Relaxed surfaces of HgSb2 (P-3m1)

Miller indices refer to the conventional cell with roughly a = 4.2 Å, c = 5.8 Å. A slab's termination, or an adsorbate's site, needn't be the most stable one. Unless it was free, the lattice is the bulk crystal's, which may come from another functional.

A (01-11) slab (5 Hg and 10 Sb atoms), relaxed in r2SCAN:
15
Lattice="4.2534 0 0 -2.1267 6.7864 0 0 0 26.8054" pbc="T T F"
Sb 2.127 2.113 7.187
Hg 2.127 6.525 7.308
Sb 0 4.051 7.374
Hg 2.127 1.642 10.082
Sb 0 4.163 10.289
Sb 2.127 6.137 10.593
Sb 2.127 1.606 13.249
Hg 0 3.999 13.403
Sb 2.127 6.392 13.556
Sb 2.127 1.861 16.212
Sb 0 3.834 16.516
Hg 2.127 6.356 16.724
Sb 0 3.947 19.432
Hg 2.127 1.473 19.497
Sb 2.127 5.885 19.618

A (01-11) slab (7 Hg and 14 Sb atoms), relaxed in r2SCAN:
21
Lattice="4.2534 0 0 -2.1267 6.7864 0 0 0 32.9929" pbc="T T F"
Hg 2.127 6.267 7.225
Sb 2.127 1.864 7.366
Sb 0 3.829 7.426
Hg 2.127 1.533 10.211
Sb 0 4.015 10.327
Sb 2.127 5.986 10.492
Sb 2.127 1.44 13.164
Sb 2.127 6.216 13.374
Hg 0 3.836 13.6
Sb 2.127 1.635 16.337
Hg 2.127 5.998 16.496
Sb 0 3.575 16.656
Hg 2.127 1.374 19.393
Sb 2.127 5.78 19.619
Sb 0 3.77 19.829
Sb 2.127 6.011 22.501
Sb 2.127 1.195 22.666
Hg 0 3.677 22.782
Sb 2.127 1.381 25.567
Sb 0 3.346 25.627
Hg 2.127 5.729 25.768

A (0001) slab (3 Hg and 6 Sb atoms), relaxed in r2SCAN with the first 3 atoms held:
9
Lattice="4.2534 0 0 -2.1267 3.6836 0 0 0 29.3406" pbc="T T F"
Sb 0 2.456 12.84
Sb 2.127 1.228 14.462
Hg 0 0 16.501
Sb 0 2.456 6.915
Sb 2.127 1.228 8.48
Hg 0 0 10.711
Sb 0 2.456 18.707
Sb 2.127 1.228 20.282
Hg 0 0 22.906

A (21-31) slab (10 Hg and 20 Sb atoms), relaxed in r2SCAN:
30
Lattice="7.1119 0 0 0.7521 9.2842 0 0 0 27.2884" pbc="T T F"
Sb 3.055 8.092 7.089
Hg 3.496 3.754 7.188
Sb 5.654 7.021 7.592
Sb 0.361 2.348 8.19
Hg 5.85 0.149 8.638
Hg 1.739 6.115 8.63
Sb 2.598 0.799 9.118
Sb 4.912 5.428 9.83
Sb 0.402 4.253 10.332
Sb 2.24 8.409 11.264
Hg 3.225 3.045 11.479
Sb 4.905 7.431 11.915
Sb 6.191 2.331 12.612
Hg 0.718 6.151 13.001
Sb 1.531 1.012 13.459
Sb 3.789 5.555 13.83
Hg 4.602 0.416 14.288
Sb 6.241 4.236 14.677
Sb 1.167 8.42 15.374
Hg 2.095 3.522 15.81
Sb 3.832 7.442 16.024
Sb 4.918 2.314 16.957
Sb 0.408 1.139 17.458
Sb 2.722 5.768 18.171
Hg 3.581 0.452 18.658
Hg 6.582 6.418 18.65
Sb 4.959 4.219 19.099
Sb 7.53 8.831 19.697
Hg 1.824 2.814 20.1
Sb 3.017 7.759 20.199

A (21-31) slab (14 Hg and 28 Sb atoms), relaxed in r2SCAN:
42
Lattice="7.1119 0 0 0.7521 9.2842 0 0 0 32.6984" pbc="T T F"
Hg 3.383 3.776 7.083
Sb 3.001 8.026 7.097
Sb 5.608 6.964 7.558
Sb 0.309 2.31 8.195
Hg 5.837 0.073 8.619
Hg 1.671 6.077 8.694
Sb 2.587 0.797 9.067
Sb 4.837 5.348 9.783
Sb 7.428 4.184 10.372
Sb 2.198 8.428 11.173
Hg 3.17 3.096 11.452
Sb 4.814 7.329 11.881
Sb 6.043 2.189 12.547
Hg 0.603 6.259 12.999
Sb 1.513 1.081 13.317
Sb 3.636 5.49 13.822
Hg 4.533 0.246 14.233
Sb 6.105 4.142 14.638
Sb 1.121 8.532 15.297
Hg 1.982 3.428 15.668
Sb 3.778 7.462 15.959
Sb 4.838 2.338 16.74
Hg 6.634 6.372 17.031
Sb 0.383 1.267 17.402
Sb 2.512 5.657 18.061
Hg 3.331 0.269 18.465
Sb 4.98 4.309 18.877
Sb 7.103 8.718 19.382
Hg 0.901 3.54 19.699
Sb 2.573 7.61 20.151
Sb 3.803 2.471 20.817
Hg 5.446 6.704 21.247
Sb 6.418 1.372 21.525
Sb 1.189 5.616 22.326
Sb 3.779 4.451 22.916
Sb 6.029 9.002 23.631
Hg 6.946 3.723 24.004
Hg 2.027 0.442 24.079
Sb 1.195 7.489 24.503
Sb 3.008 2.835 25.14
Sb 5.615 1.774 25.602
Hg 5.233 6.023 25.616

A (20-23) slab (10 Hg and 20 Sb atoms), relaxed in r2SCAN with the first 13 atoms held:
30
Lattice="4.2534 0 0 2.1267 15.8766 0 0 0 28.1928" pbc="T T F"
Hg 2.127 1.528 11.452
Sb 4.253 14.232 11.796
Sb 4.253 11.358 12.43
Hg 4.253 8.185 12.774
Sb 4.253 5.012 13.118
Sb 4.253 2.138 13.752
Hg 2.127 14.841 14.096
Sb 2.127 11.668 14.441
Sb 2.127 8.794 15.074
Hg 2.127 5.621 15.419
Sb 2.127 2.448 15.763
Sb 4.253 15.45 16.397
Hg 4.253 12.277 16.741
Hg 4.264 13.951 7.109
Sb 2.006 1.56 7.314
Hg 1.194 4.153 8.067
Sb 4.598 6.829 8.125
Sb 4.156 1.085 9.236
Hg 2.078 10.642 9.819
Sb 2.112 14.057 9.78
Sb 2.46 7.325 10.02
Sb 2.155 4.669 11.174
Sb 4.288 9.151 17.019
Sb 4.651 6.533 18.232
Hg 4.173 3.253 18.268
Sb 2.111 15.621 18.407
Sb 2.046 12.736 18.924
Sb 2.534 7.059 20.124
Hg 3.376 9.724 20.16
Sb 4.154 12.322 20.855

A (01-13) slab (10 Hg and 20 Sb atoms), relaxed in r2SCAN with the first 12 atoms held:
30
Lattice="4.2534 0 0 -2.1267 12.4341 0 0 0 30.3561" pbc="T T F"
Sb 0 1.248 12.206
Hg 0 6.548 12.645
Sb 0 11.847 13.085
Sb 2.127 4.522 13.894
Hg 2.127 9.821 14.334
Sb 0 2.687 14.773
Sb 0 7.796 15.583
Hg 2.127 0.661 16.022
Sb 2.127 5.961 16.462
Sb 2.127 11.069 17.271
Hg 0 3.935 17.711
Sb 0 9.234 18.151
Hg -0.003 11.144 6.984
Sb -0.002 3.916 7.196
Sb 2.124 2.406 8.415
Sb 2.125 7.459 8.682
Hg 2.126 12.39 9.022
Sb -0.002 5.661 9.462
Sb -0.001 10.43 10.573
Hg 2.13 3.442 11.122
Sb 2.126 8.591 11.332
Sb 2.128 1.892 19.024
Hg 2.124 7.04 19.234
Sb 0.001 0.052 19.784
Sb 0.002 4.821 20.895
Hg 0.001 10.526 21.334
Sb 2.128 3.024 21.674
Sb 2.129 8.077 21.941
Sb 0.002 6.567 23.16
Hg 2.13 11.773 23.372

A (0001) slab (6 Hg and 12 Sb atoms), relaxed in r2SCAN:
18
Lattice="4.2534 0 0 0 7.3672 0 0 0 31.3792" pbc="T T F"
Hg 0 0.016 6.528
Sb 0 2.539 8.902
Sb 2.127 6.061 8.974
Sb 2.127 1.234 10.403
Sb 0 4.912 10.605
Hg 0 0.05 12.712
Hg 2.127 3.646 12.753
Sb 0 2.458 14.898
Sb 2.127 6.138 14.895
Sb 2.127 1.225 16.481
Sb 0 4.912 16.484
Hg 0 0.038 18.627
Hg 2.127 3.634 18.667
Sb 2.127 6.139 20.774
Sb 0 2.45 20.977
Sb 0 4.989 22.405
Sb 2.127 1.145 22.477
Hg 2.127 3.668 24.851

A (01-12) slab (14 Hg and 28 Sb atoms), relaxed in r2SCAN:
42
Lattice="4.2534 0 0 0 18.6292 0 0 0 30.0582" pbc="T T F"
Hg 0 0.874 6.967
Sb 2.127 7.114 7.931
Sb 2.127 16.571 8.035
Sb 0 5.222 8.268
Sb 0 14.682 8.437
Hg 2.127 2.667 8.625
Hg 2.127 12.32 9.305
Sb 0 9.915 10.228
Sb 0 0.715 10.489
Sb 2.127 7.99 10.675
Sb 2.127 17.403 10.786
Hg 0 5.142 11.144
Hg 0 14.784 11.37
Sb 2.127 3.573 12.72
Sb 2.127 12.946 12.657
Sb 0 10.898 12.95
Sb 0 1.551 13.246
Hg 2.127 8.663 13.766
Hg 2.127 17.992 13.959
Sb 0 15.812 14.644
Sb 0 6.485 14.659
Sb 2.127 4.594 15.399
Sb 2.127 13.896 15.415
Hg 0 11.717 16.099
Hg 0 2.416 16.292
Sb 2.127 9.528 16.813
Sb 2.127 0.181 17.108
Sb 0 7.506 17.339
Sb 0 16.763 17.402
Hg 2.127 14.925 18.689
Hg 2.127 5.938 18.914
Sb 0 12.306 19.272
Sb 0 3.09 19.383
Sb 2.127 10.365 19.569
Sb 2.127 1.165 19.831
Hg 0 17.389 20.754
Hg 0 8.413 21.434
Sb 2.127 15.027 21.621
Sb 2.127 5.858 21.79
Sb 0 13.137 22.023
Sb 0 3.966 22.127
Hg 2.127 10.206 23.092

A (01-12) slab (20 Hg and 40 Sb atoms), relaxed in r2SCAN:
60
Lattice="4.2534 0 0 0 18.6292 0 0 0 36.8203" pbc="T T F"
Hg 0 0.63 7
Sb 2.127 7.15 7.952
Sb 0 5.232 8.051
Sb 2.127 16.536 8.075
Hg 2.127 2.635 8.379
Sb 0 14.683 8.684
Hg 2.127 12.176 9.181
Sb 0 9.764 10.231
Sb 0 0.858 10.49
Sb 2.127 7.865 10.749
Sb 2.127 17.555 10.768
Hg 0 4.959 10.894
Hg 0 15.01 11.531
Sb 2.127 12.814 12.47
Sb 2.127 3.597 12.616
Sb 0 10.837 12.913
Sb 0 1.611 13.285
Hg 2.127 8.693 13.888
Hg 2.127 18.044 14
Sb 0 15.73 14.402
Sb 0 6.524 14.75
Sb 2.127 13.831 15.17
Sb 2.127 4.58 15.307
Hg 0 11.678 16.124
Hg 0 2.465 16.405
Sb 2.127 0.071 17.019
Sb 2.127 9.46 17.01
Sb 0 16.757 17.419
Sb 0 7.481 17.481
Hg 2.127 14.532 18.313
Hg 2.127 5.288 18.507
Sb 0 12.339 19.339
Sb 0 3.063 19.401
Sb 2.127 1.119 19.801
Sb 2.127 10.36 19.811
Hg 0 17.355 20.416
Hg 0 8.142 20.697
Sb 2.127 15.24 21.514
Sb 2.127 5.989 21.65
Sb 0 13.295 22.07
Sb 0 4.09 22.418
Hg 2.127 1.776 22.82
Hg 2.127 11.126 22.933
Sb 0 18.209 23.535
Sb 0 8.983 23.907
Sb 2.127 16.222 24.204
Sb 2.127 7.006 24.35
Hg 0 4.81 25.289
Hg 0 14.861 25.926
Sb 2.127 2.265 26.053
Sb 2.127 11.955 26.071
Sb 0 0.333 26.331
Sb 0 10.056 26.589
Hg 2.127 7.644 27.639
Sb 0 5.137 28.136
Hg 2.127 17.185 28.441
Sb 2.127 3.284 28.745
Sb 0 14.588 28.769
Sb 2.127 12.67 28.868
Hg 0 0.56 29.82

A (01-12) slab (7 Hg and 14 Sb atoms), relaxed in r2SCAN with the first 9 atoms held:
21
Lattice="4.2534 0 0 0 9.3146 0 0 0 29.1972" pbc="T T F"
Sb 0 0.695 11.648
Sb 2.127 8.045 12.18
Hg 0 5.827 13.041
Sb 2.127 3.608 13.902
Sb 0 1.644 14.434
Hg 2.127 8.74 15.295
Sb 0 6.522 16.156
Sb 2.127 4.558 16.688
Hg 0 2.339 17.549
Sb 0 4.19 7.199
Sb 2.127 2.308 7.613
Hg 0 0.011 8.407
Sb 2.127 7.03 9.472
Sb 0 5.11 9.924
Hg 2.127 2.628 10.553
Sb 2.127 9.234 18.535
Sb 0 7.313 18.931
Sb 0 2.904 20.426
Sb 2.127 1.118 21.167
Hg 2.127 5.491 21.162
Hg 0 7.676 22.315
